Relaxed structures: P-3m1 BaMg2P2(0001) on C2/c MgGeO3(110)

6 cells of BaMg2P2(0001) on 3 of MgGeO3(110), with [11-20] along [1-1-2]; the film is strained by +3.1% and −1.7% in the plane and −0.3% along its normal. The learned potential PET-MAD placed the film on the substrate, for up to three pairs of terminations. DFT then relaxed up to 6 Å on each side of the interface, with the rest of the substrate held and the rest of the film rigid, and the same atoms of each slab alone.

The strained slab of P-3m1 BaMg2P2(0001) alone (18 Ba, 36 Mg and 36 P atoms), relaxed in r2SCAN+rVV10:
90
Lattice="-6.0122 6.4606 0 -9.4238 -6.4606 0 0 0 33.6" pbc="T T F"
Mg -8.206 -4.415 6.524
Mg -11.212 -1.185 6.524
Mg -7.069 -0.109 6.524
Mg -2.926 0.968 6.524
Mg -10.075 3.122 6.524
Mg -5.932 4.199 6.524
P -10.599 -3.683 7.082
P -6.455 -2.606 7.082
P -2.312 -1.529 7.082
P -13.605 -0.452 7.082
P -9.462 0.625 7.082
P -5.319 1.701 7.082
Ba -8.839 -1.89 9.241
Ba -4.696 -0.814 9.241
Ba -0.553 0.263 9.241
Ba -11.845 1.34 9.241
Ba -7.702 2.416 9.241
Ba -3.559 3.493 9.241
P -8.223 -4.389 11.334
P -11.23 -1.159 11.334
P -7.086 -0.082 11.334
P -2.943 0.995 11.334
P -10.092 3.149 11.334
P -5.949 4.225 11.334
Mg -10.616 -3.654 12.095
Mg -6.473 -2.577 12.095
Mg -2.329 -1.501 12.095
Mg -13.622 -0.424 12.095
Mg -9.479 0.653 12.095
Mg -5.335 1.73 12.095
Mg -8.214 -4.402 13.946
Mg -11.22 -1.172 13.946
Mg -7.077 -0.095 13.946
Mg -2.934 0.981 13.946
Mg -10.083 3.135 13.946
Mg -5.94 4.212 13.946
P -10.608 -3.667 14.707
P -6.465 -2.59 14.707
P -2.322 -1.513 14.707
P -13.615 -0.437 14.707
P -9.471 0.64 14.707
P -5.328 1.717 14.707
Ba -8.847 -1.875 16.8
Ba -4.704 -0.798 16.8
Ba -0.56 0.278 16.8
Ba -11.853 1.355 16.8
Ba -7.71 2.432 16.8
Ba -3.566 3.509 16.8
P -8.223 -4.389 18.893
P -11.23 -1.159 18.893
P -7.086 -0.082 18.893
P -2.943 0.995 18.893
P -10.092 3.149 18.893
P -5.949 4.225 18.893
Mg -10.616 -3.654 19.654
Mg -6.473 -2.577 19.654
Mg -2.329 -1.501 19.654
Mg -13.622 -0.424 19.654
Mg -9.479 0.653 19.654
Mg -5.335 1.73 19.654
Mg -8.214 -4.402 21.505
Mg -11.22 -1.172 21.505
Mg -7.077 -0.095 21.505
Mg -2.934 0.981 21.505
Mg -10.083 3.135 21.505
Mg -5.94 4.212 21.505
P -10.608 -3.667 22.266
P -6.465 -2.59 22.266
P -2.322 -1.513 22.266
P -13.615 -0.437 22.266
P -9.471 0.64 22.266
P -5.328 1.717 22.266
Ba -8.854 -1.863 24.341
Ba -4.71 -0.786 24.341
Ba -0.567 0.291 24.341
Ba -11.86 1.368 24.341
Ba -7.716 2.444 24.341
Ba -3.573 3.521 24.341
P -8.227 -4.377 26.507
P -11.233 -1.146 26.507
P -7.089 -0.069 26.507
P -2.946 1.007 26.507
P -10.096 3.161 26.507
P -5.952 4.237 26.507
Mg -10.618 -3.642 27.055
Mg -6.475 -2.565 27.055
Mg -2.331 -1.489 27.055
Mg -13.624 -0.412 27.055
Mg -9.481 0.665 27.055
Mg -5.337 1.742 27.055
